Relaxed structures from a DFT study of Ti on Ga's site at the threading screw (c-type) dislocation in GaN (P63mc)

They can include metastable forms and reference structures, such as a clean host or a free molecule. Learned potentials proposed many of the starting structures, and made any amorphous part.

The defect in the dipole's cell (Ga335N336Ti, charge +1), relaxed in r2SCAN:
672
Lattice="17.5781 -19.2567 2.5678 20.6375 19.2567 -2.5087 0 0 10.3674" pbc="T T T"
N 15.377 13.303 -1.386
N 16.964 10.536 -1.337
N 23.311 10.563 -1.304
N 24.894 13.328 -1.294
N 20.137 10.553 -1.243
N 18.543 13.315 -1.188
N 21.719 13.325 -1.162
N 23.29 16.093 -0.994
Ga 13.748 8.697 -0.915
Ga 26.516 8.733 -0.887
N 20.113 16.085 -0.949
Ga 15.345 11.451 -0.797
Ga 15.342 5.949 -0.658
Ga 24.908 5.996 -0.672
Ga 16.938 8.703 -0.682
Ga 23.323 8.732 -0.666
Ga 24.923 11.478 -0.734
Ga 20.131 8.719 -0.597
Ga 18.533 11.46 -0.617
Ga 21.728 11.472 -0.598
Ga 16.933 14.208 -0.57
Ga 18.536 5.964 -0.507
Ga 21.725 5.981 -0.51
Ga 20.126 14.213 -0.46
Ga 23.32 14.222 -0.512
N 4.25 3.241 -0.255
Ga 16.95 3.213 -0.326
Ga 20.139 3.226 -0.275
Ga 23.319 3.247 -0.34
Ga 18.517 16.955 -0.241
Ga 21.704 16.964 -0.228
Ga 12.196 0.461 0.018
Ga 15.381 0.466 -0.008
Ga 18.562 0.47 0.007
Ga 21.729 0.483 0.021
Ga 24.864 0.517 0.009
N 32.814 3.211 -0.012
N 7.496 3.23 0.055
N 9.263 0.387 0.231
Ga 2.636 2.288 0.227
Ga 5.829 2.286 0.349
Ga 23.374 -2.266 0.394
Ga 34.472 2.257 0.375
N 28.248 -3.165 0.506
Ga 13.822 -2.284 0.479
N 9.053 5.951 0.501
N 31.228 5.958 0.47
N 29.573 3.189 0.62
Ga 26.548 -2.269 0.65
Ga 31.299 2.212 0.656
N 10.62 8.705 0.697
N 29.655 8.725 0.735
Ga 24.973 -5.026 0.794
N 8.946 -3.147 0.771
N 10.739 3.213 0.806
Ga 32.879 5.019 0.843
N 7.428 -5.927 0.916
Ga 12.242 -5.023 0.904
Ga 10.632 -2.244 0.934
Ga 9.051 2.384 0.87
Ga 7.394 5.031 0.87
N 28.063 5.959 0.934
N 12.221 5.945 0.972
N 13.792 8.698 1.041
Ga 10.649 -7.77 1.138
Ga 26.566 -7.786 1.086
N 26.486 8.727 1.069
Ga 28.149 -5.007 1.2
N 31.374 -3.164 1.16
Ga 8.985 7.778 1.15
N 15.389 11.442 1.157
N 24.899 11.494 1.222
N 5.812 -3.165 1.311
N 26.505 3.171 1.338
Ga 29.712 5.034 1.315
N 15.371 5.921 1.299
N 24.902 5.953 1.282
N 16.963 8.688 1.272
N 23.313 8.72 1.287
N 18.551 11.466 1.336
Ga 9.062 -4.984 1.359
N 13.799 3.137 1.437
Ga 10.582 5.023 1.39
N 18.55 5.934 1.447
N 21.728 5.948 1.445
N 20.137 8.707 1.357
N 21.724 11.48 1.356
N 16.974 14.227 1.384
N 23.308 14.252 1.443
Ga 7.476 -7.769 1.496
Ga 29.738 -7.793 1.452
N 34.514 -3.167 1.522
Ga 12.162 7.785 1.538
Ga 28.114 7.808 1.548
N 20.136 14.237 1.493
Ga 29.732 -2.222 1.564
N 16.971 3.166 1.631
N 23.334 3.183 1.617
Ga 31.326 -5.04 1.693
N 7.161 -0.372 1.658
N 20.152 3.179 1.681
Ga 13.755 10.534 1.65
Ga 26.522 10.568 1.714
N 18.546 16.994 1.713
N 21.712 17.001 1.727
Ga 5.875 -5.03 1.781
N 1.022 -0.41 1.85
N 4.163 -0.391 1.801
N 28.247 0.347 1.777
Ga 26.524 5.06 1.822
Ga 15.345 7.781 1.841
Ga 24.927 7.814 1.85
Ga 15.369 13.254 1.845
Ga 7.395 -2.253 1.884
N 32.868 -0.372 1.871
N 36.064 -0.411 1.918
N 15.411 0.394 1.948
Ga 28.102 2.281 1.889
Ga 13.749 5.026 1.868
Ga 16.949 10.526 1.894
Ga 23.331 10.561 1.926
Ga 24.928 13.319 1.934
N 12.249 0.289 1.973
N 18.586 0.418 1.963
N 21.771 0.426 1.978
N 24.975 0.413 1.972
Ga 18.541 7.791 1.998
Ga 21.734 7.807 2.002
Ga 20.138 10.548 1.988
Ga 18.542 13.287 2.041
N 29.54 -0.293 2.074
Ga 12.228 2.218 2.052
Ga 16.946 5.041 2.098
Ga 23.331 5.062 2.087
Ga 21.733 13.303 2.067
N 18.612 -16.023 2.245
Ga 4.248 -2.279 2.184
Ga 32.901 -2.297 2.158
N 2.62 2.351 2.183
Ga 20.14 5.052 2.165
Ga 23.323 16.057 2.233
N 15.4 -16.03 2.297
N 17.014 -2.338 2.278
N 20.206 -2.326 2.265
Ga 8.804 0.342 2.305
Ga 15.377 2.287 2.317
Ga 24.926 2.311 2.293
N 34.442 2.342 2.334
N 5.805 2.38 2.298
Ga 20.129 16.041 2.279
N 13.834 -2.363 2.431
N 23.41 -2.322 2.353
Ga 18.558 2.3 2.399
Ga 21.744 2.309 2.401
N 17.001 -13.29 2.496
N 20.213 -13.285 2.506
N 18.612 -5.072 2.485
N 21.81 -5.063 2.538
N 13.789 -13.294 2.646
N 18.608 -10.55 2.602
N 17.009 -7.815 2.627
N 20.212 -7.808 2.616
N 15.417 -5.082 2.581
N 26.638 -2.345 2.62
Ga 2.602 0.462 2.585
Ga 5.717 0.474 2.58
N 31.224 2.42 2.618
N 23.426 -13.289 2.688
N 15.402 -10.555 2.679
N 21.816 -10.546 2.682
N 25.007 -5.052 2.749
Ga 17.001 -0.454 2.7
Ga 20.175 -0.446 2.707
Ga 23.357 -0.435 2.742
Ga 34.485 0.44 2.685
Ga 31.365 0.535 2.703
Ga 37.658 0.452 2.663
Ga 17.022 -16.976 2.796
N 13.81 -7.819 2.791
N 23.413 -7.801 2.758
Ga 13.843 -0.461 2.751
Ga 26.546 -0.445 2.792
N 8.964 2.269 2.825
N 7.423 5.06 2.824
N 32.847 5.078 2.797
N 12.198 -10.543 2.905
N 25.017 -10.55 2.917
N 12.23 -5.093 2.856
N 10.677 -2.424 2.894
N 26.602 -7.797 3.042
Ga 18.611 -3.203 2.979
Ga 21.795 -3.193 3.021
Ga 4.205 3.213 2.971
Ga 15.422 -14.228 3.118
Ga 18.61 -14.222 3.054
Ga 21.795 -14.22 3.143
N 10.608 -7.775 3.095
Ga 15.44 -3.212 3.065
Ga 10.715 -0.536 3.104
N 9.032 7.768 3.108
Ga 17.018 -11.472 3.232
Ga 20.203 -11.466 3.236
Ga 17.025 -5.963 3.202
Ga 20.205 -5.954 3.183
N 28.2 -5.061 3.159
Ga 24.988 -3.177 3.206
Ga 32.882 3.2 3.21
Ga 15.43 -8.721 3.338
Ga 18.613 -8.714 3.254
Ga 21.796 -8.709 3.323
Ga 23.386 -5.947 3.317
N 9.009 -4.994 3.32
Ga 7.379 3.179 3.268
N 29.636 5.031 3.268
Ga 13.83 -11.47 3.382
Ga 23.385 -11.468 3.401
N 29.785 -7.798 3.408
Ga 13.851 -5.975 3.38
Ga 12.3 -3.242 3.361
N 10.627 4.971 3.351
Ga 24.974 -8.713 3.541
N 7.432 -7.757 3.453
N 29.927 -2.482 3.506
N 12.204 7.753 3.496
N 28.068 7.792 3.504
Ga 12.239 -8.704 3.566
Ga 26.555 -5.955 3.616
N 31.414 -5.086 3.642
N 13.789 10.53 3.606
Ga 10.652 -11.463 3.679
Ga 10.654 -5.934 3.722
N 5.843 -4.982 3.739
Ga 28.19 -3.241 3.734
Ga 8.979 5.925 3.725
Ga 31.297 5.948 3.696
N 26.487 10.562 3.67
N 7.428 -2.173 3.843
N 27.955 2.258 3.828
N 13.795 4.986 3.826
N 26.462 5.042 3.775
N 15.376 7.765 3.796
N 24.895 7.803 3.803
N 16.964 10.537 3.847
N 15.375 13.304 3.798
Ga 9.063 -8.693 3.899
Ga 28.149 -8.716 3.874
Ga 29.627 3.22 3.882
Ga 10.572 8.698 3.925
N 20.137 10.553 3.941
N 23.312 10.563 3.88
N 24.894 13.327 3.889
Ga 29.748 -5.973 4.043
Ga 9.079 -3.165 3.976
N 12.242 2.175 3.997
Ga 10.565 3.137 3.998
N 23.304 5.04 4.04
N 18.551 7.78 3.951
N 21.724 7.795 3.955
Ga 29.703 8.722 3.962
N 18.544 13.314 3.996
N 21.72 13.324 4.022
Ga 7.477 -5.929 4.143
N 32.982 -2.267 4.106
N 4.253 -2.233 4.139
N 16.966 5.012 4.052
N 20.138 5.028 4.117
Ga 29.732 -0.705 4.156
N 24.868 2.283 4.242
Ga 12.153 5.931 4.199
Ga 28.104 5.976 4.162
N 20.114 16.084 4.235
N 23.291 16.092 4.19
N 15.382 2.246 4.271
Ga 13.748 8.698 4.269
Ga 26.518 8.731 4.297
Ga 31.392 -3.311 4.412
N 18.557 2.265 4.353
N 21.725 2.276 4.354
Ga 15.344 11.452 4.387
Ga 5.896 -3.176 4.536
N 2.645 0.501 4.537
N 5.848 0.535 4.512
Ga 15.341 5.949 4.526
Ga 24.914 5.992 4.509
Ga 16.938 8.703 4.502
Ga 23.325 8.73 4.517
Ga 24.923 11.478 4.45
N 34.497 0.481 4.637
N 37.673 0.491 4.616
Ga 26.487 3.261 4.576
Ga 20.131 8.719 4.587
Ga 18.534 11.46 4.566
Ga 21.728 11.471 4.586
Ga 16.933 14.206 4.614
Ga 34.525 -3.232 4.747
N 13.775 -0.51 4.707
N 16.975 -0.492 4.655
N 20.156 -0.483 4.661
N 23.311 -0.478 4.694
N 26.397 -0.479 4.741
N 31.317 0.417 4.655
Ga 13.741 3.199 4.66
Ga 18.536 5.964 4.676
Ga 21.726 5.981 4.674
Ga 20.126 14.212 4.723
Ga 23.32 14.222 4.672
N 17.006 -16.918 4.752
Ga 23.314 3.247 4.846
N 18.598 -3.228 4.934
Ga 7.506 -0.403 4.897
N 4.25 3.241 4.928
Ga 16.949 3.213 4.858
Ga 20.136 3.226 4.91
Ga 18.518 16.953 4.943
N 18.604 -14.175 5.008
N 15.391 -3.234 5.021
N 21.803 -3.222 4.977
Ga 4.259 -0.449 5.035
Ga 28.003 0.5 4.951
Ga 21.705 16.964 4.956
N 15.404 -14.182 5.073
N 21.802 -14.166 5.096
N 20.212 -5.964 5.138
Ga 1.06 -0.462 5.078
Ga 32.906 -0.512 5.08
Ga 36.092 -0.478 5.144
N 10.464 -0.407 5.084
N 17.006 -11.443 5.186
N 20.209 -11.438 5.19
N 18.609 -8.704 5.207
N 17.005 -5.969 5.156
N 25.013 -3.217 5.165
Ga 12.196 0.461 5.202
Ga 15.381 0.466 5.175
Ga 18.562 0.47 5.191
Ga 21.729 0.483 5.205
Ga 24.868 0.515 5.192
N 7.496 3.23 5.239
N 32.821 3.211 5.167
N 13.804 -11.445 5.337
N 15.404 -8.707 5.292
N 21.815 -8.704 5.277
N 13.795 -5.965 5.336
N 23.419 -5.963 5.273
N 12.165 -3.208 5.324
N 23.412 -11.448 5.355
N 9.263 0.387 5.415
Ga 2.637 2.288 5.41
Ga 15.423 -16.06 5.523
Ga 18.605 -16.05 5.473
N 12.198 -8.704 5.522
N 25.017 -8.716 5.498
Ga 17.004 -2.285 5.507
Ga 20.189 -2.28 5.493
Ga 5.83 2.286 5.533
N 10.607 -11.466 5.636
N 26.619 -5.955 5.575
Ga 23.374 -2.266 5.579
Ga 34.472 2.258 5.555
Ga 17.015 -13.302 5.725
Ga 20.197 -13.296 5.735
N 10.589 -5.937 5.682
Ga 18.608 -5.036 5.715
N 28.243 -3.168 5.691
Ga 13.822 -2.284 5.663
N 9.053 5.951 5.685
N 31.234 5.964 5.658
Ga 18.609 -10.545 5.832
N 28.198 -8.726 5.831
Ga 20.204 -7.789 5.846
Ga 15.424 -5.039 5.812
Ga 21.794 -5.031 5.767
Ga 26.552 -2.248 5.825
Ga 31.287 2.221 5.802
N 29.613 3.215 5.825
Ga 13.838 -13.301 5.873
Ga 23.378 -13.302 5.915
Ga 15.426 -10.547 5.909
Ga 21.794 -10.543 5.911
N 9.019 -8.702 5.855
Ga 17.018 -7.792 5.858
N 10.62 8.706 5.881
N 29.657 8.727 5.918
Ga 13.833 -7.791 6.021
Ga 23.389 -7.788 5.987
N 29.789 -5.951 6
Ga 24.975 -5.023 5.978
N 8.946 -3.147 5.955
N 10.74 3.214 5.99
Ga 32.88 5.016 6.022
Ga 24.979 -10.554 6.145
Ga 12.241 -10.543 6.132
N 7.429 -5.927 6.099
Ga 12.242 -5.023 6.088
Ga 10.632 -2.244 6.118
Ga 9.051 2.385 6.053
Ga 7.395 5.031 6.054
N 28.074 5.956 6.124
N 12.221 5.945 6.155
N 13.791 8.699 6.225
Ga 10.65 -7.769 6.321
Ga 26.566 -7.785 6.27
N 31.369 -3.159 6.345
Ga 8.986 7.778 6.334
N 26.487 8.727 6.252
N 15.388 11.445 6.34
Ga 28.147 -5.006 6.385
N 24.899 11.494 6.405
Ga 9.062 -4.984 6.543
N 5.812 -3.165 6.495
N 26.494 3.176 6.531
Ga 29.726 5.029 6.486
N 15.37 5.921 6.483
N 24.903 5.956 6.464
N 16.962 8.689 6.456
N 20.136 8.708 6.54
N 23.313 8.721 6.471
N 18.551 11.467 6.52
N 21.724 11.481 6.539
Ga 29.737 -7.792 6.635
N 13.799 3.137 6.621
Ga 10.582 5.023 6.573
N 18.55 5.934 6.631
N 21.728 5.949 6.628
N 16.972 14.229 6.568
N 23.307 14.252 6.627
Ga 7.476 -7.769 6.679
N 34.516 -3.171 6.705
Ga 29.722 -2.207 6.738
Ga 12.162 7.786 6.722
Ga 28.116 7.806 6.728
N 20.135 14.237 6.677
N 7.162 -0.372 6.842
N 16.97 3.166 6.815
N 23.33 3.186 6.803
Ga 13.755 10.535 6.834
Ga 31.323 -5.037 6.876
N 28.239 0.398 6.938
N 20.151 3.18 6.866
Ga 26.522 10.568 6.897
N 18.543 16.994 6.896
N 21.711 17.002 6.911
Ga 5.875 -5.031 6.965
N 1.024 -0.41 7.033
N 4.164 -0.391 6.985
N 32.888 -0.386 7.049
Ga 28.159 2.344 6.967
Ga 26.523 5.06 7.003
Ga 15.345 7.782 7.024
Ga 24.927 7.815 7.032
Ga 15.367 13.257 7.028
Ga 7.396 -2.253 7.068
N 36.07 -0.414 7.102
N 15.411 0.394 7.131
N 18.586 0.419 7.147
Ga 13.749 5.027 7.052
Ga 16.948 10.527 7.077
Ga 23.331 10.562 7.109
Ga 24.928 13.319 7.117
N 12.249 0.289 7.157
N 21.77 0.427 7.162
N 24.97 0.418 7.154
Ga 12.228 2.218 7.236
Ga 18.541 7.792 7.181
Ga 21.734 7.807 7.185
Ga 20.137 10.548 7.171
Ga 18.541 13.288 7.225
Ga 32.903 -2.303 7.341
N 29.525 -0.265 7.258
Ga 16.946 5.042 7.282
Ga 20.14 5.053 7.348
Ga 23.331 5.064 7.27
Ga 21.732 13.303 7.251
N 18.613 -16.023 7.428
Ga 4.249 -2.28 7.367
N 20.206 -2.326 7.449
N 2.622 2.351 7.366
Ga 23.322 16.057 7.417
N 15.402 -16.03 7.48
N 17.014 -2.338 7.462
N 23.41 -2.32 7.537
Ga 8.804 0.343 7.489
Ga 15.377 2.287 7.501
Ga 24.93 2.316 7.469
N 34.46 2.337 7.516
N 5.806 2.38 7.482
Ga 20.127 16.041 7.463
N 13.834 -2.363 7.614
Ga 18.558 2.3 7.582
Ga 21.743 2.31 7.584
N 17.002 -13.29 7.68
N 20.213 -13.284 7.69
N 18.612 -5.072 7.669
N 21.811 -5.062 7.722
N 13.791 -13.294 7.83
N 18.608 -10.549 7.786
N 17.01 -7.814 7.811
N 20.212 -7.807 7.8
N 15.417 -5.082 7.765
N 26.643 -2.324 7.8
Ga 2.604 0.462 7.768
Ga 5.718 0.474 7.763
Ga 31.39 0.531 7.85
Ga 37.661 0.451 7.846
N 31.268 2.404 7.784
N 23.426 -13.288 7.872
N 15.402 -10.555 7.863
N 21.816 -10.545 7.866
N 23.414 -7.799 7.942
N 25.01 -5.045 7.933
Ga 13.843 -0.46 7.934
Ga 17 -0.454 7.884
Ga 20.175 -0.446 7.89
Ga 23.359 -0.432 7.924
Ga 26.566 -0.414 7.95
Ga 34.494 0.437 7.869
Ga 17.023 -16.976 7.979
N 13.811 -7.818 7.975
N 12.23 -5.093 8.04
N 8.965 2.269 8.009
N 7.423 5.06 8.007
N 32.848 5.072 7.981
N 12.2 -10.54 8.089
N 25.017 -10.549 8.101
N 10.677 -2.424 8.078
Ga 18.611 -14.222 8.238
N 26.602 -7.794 8.226
Ga 15.441 -3.211 8.248
Ga 18.611 -3.203 8.163
Ga 21.796 -3.191 8.204
Ga 4.206 3.213 8.155
Ga 15.423 -14.228 8.301
Ga 21.796 -14.22 8.327
N 10.608 -7.774 8.278
N 28.2 -5.054 8.344
Ga 10.715 -0.536 8.287
N 9.032 7.768 8.292
Ga 17.018 -11.472 8.416
Ga 20.203 -11.466 8.42
Ga 18.613 -8.713 8.438
Ga 17.025 -5.962 8.385
Ga 20.206 -5.953 8.367
Ga 24.995 -3.166 8.383
Ga 32.907 3.19 8.388
Ga 15.43 -8.721 8.521
Ga 21.797 -8.708 8.507
Ga 23.388 -5.943 8.5
N 9.009 -4.993 8.503
Ga 12.3 -3.241 8.544
Ga 7.379 3.179 8.451
N 10.627 4.971 8.535
N 29.627 5.009 8.486
Ga 13.83 -11.47 8.565
Ga 23.385 -11.468 8.585
N 7.433 -7.757 8.637
N 29.784 -7.795 8.592
Ga 13.852 -5.975 8.564
Ga 12.24 -8.703 8.749
Ga 24.974 -8.712 8.725
N 29.922 -2.463 8.685
N 12.204 7.753 8.68
N 28.067 7.791 8.686
Ga 26.555 -5.951 8.799
N 31.411 -5.08 8.825
N 13.79 10.53 8.79
Ga 10.655 -11.461 8.859
Ga 10.654 -5.933 8.906
N 5.843 -4.982 8.923
Ga 28.187 -3.231 8.912
Ga 8.98 5.925 8.909
Ga 31.309 5.956 8.883
N 26.487 10.563 8.853
N 7.428 -2.173 9.027
N 28.048 2.393 8.954
N 13.796 4.986 9.009
N 26.451 5.046 8.958
N 15.376 7.764 8.98
N 24.894 7.804 8.987
Ga 9.063 -8.693 9.082
Ga 28.149 -8.715 9.057
Ti 29.709 3.171 9.067
N 18.552 7.78 9.134
N 21.723 7.795 9.138
Ga 10.572 8.698 9.108
Ga 29.701 8.721 9.146
Ga 29.747 -5.97 9.227
Ga 9.078 -3.165 9.16
N 12.242 2.175 9.181
Ga 10.566 3.137 9.182
N 16.966 5.012 9.236
N 23.302 5.04 9.223
Ga 7.477 -5.929 9.326
N 32.978 -2.262 9.291
N 4.253 -2.233 9.323
Ga 29.737 -0.675 9.293
N 20.138 5.027 9.301
N 24.882 2.283 9.423
Ga 12.153 5.931 9.383
Ga 28.083 5.982 9.353
N 15.383 2.246 9.455
N 18.559 2.265 9.536
N 21.73 2.276 9.538
Ga 31.385 -3.304 9.593
Ga 5.895 -3.175 9.72
N 2.643 0.501 9.721
N 5.848 0.535 9.696
N 16.976 -0.492 9.838
N 20.156 -0.482 9.844
N 31.309 0.429 9.822
N 34.491 0.481 9.823
N 37.671 0.491 9.8
Ga 13.741 3.199 9.844
Ga 26.49 3.271 9.755
N 17.012 -16.919 9.935
Ga 34.521 -3.229 9.932
N 13.775 -0.51 9.891
N 23.311 -0.477 9.877
N 26.386 -0.479 9.913
N 18.598 -3.228 10.118
Ga 7.506 -0.403 10.081
N 18.605 -14.175 10.192
N 15.391 -3.234 10.205
N 21.804 -3.222 10.161
Ga 4.258 -0.449 10.219
Ga 27.999 0.414 10.209
N 15.406 -14.182 10.257
N 21.803 -14.166 10.28
N 17.004 -5.969 10.34
N 20.212 -5.964 10.321
N 25.012 -3.219 10.345
Ga 1.058 -0.462 10.262
Ga 32.895 -0.507 10.266
Ga 36.089 -0.477 10.328
N 10.463 -0.407 10.268
N 17.006 -11.443 10.369
N 20.209 -11.438 10.373
N 18.609 -8.704 10.391
N 13.803 -11.446 10.52
N 23.412 -11.448 10.539
N 15.403 -8.707 10.475
N 21.815 -8.704 10.461
N 13.794 -5.965 10.52
N 23.418 -5.964 10.456
N 12.165 -3.208 10.508
Ga 15.432 -16.06 10.707
Ga 18.609 -16.05 10.657
N 12.197 -8.705 10.706
N 25.017 -8.715 10.681
Ga 17.004 -2.285 10.691
Ga 20.189 -2.28 10.677
N 10.605 -11.468 10.818
N 26.62 -5.954 10.759
Ga 17.016 -13.302 10.909
Ga 20.197 -13.295 10.919
N 10.589 -5.938 10.866
Ga 18.608 -5.036 10.898
Ga 18.609 -10.545 11.016
N 9.019 -8.704 11.039
N 28.198 -8.726 11.015
Ga 17.018 -7.792 11.041
Ga 20.204 -7.789 11.03
Ga 15.424 -5.039 10.996
Ga 21.794 -5.031 10.951
Ga 13.839 -13.302 11.056
Ga 23.379 -13.302 11.098
Ga 15.426 -10.547 11.092
Ga 21.794 -10.544 11.095
Ga 13.833 -7.791 11.205
Ga 23.389 -7.789 11.171
N 29.791 -5.952 11.184
Ga 24.979 -10.554 11.328
Ga 12.242 -10.543 11.316
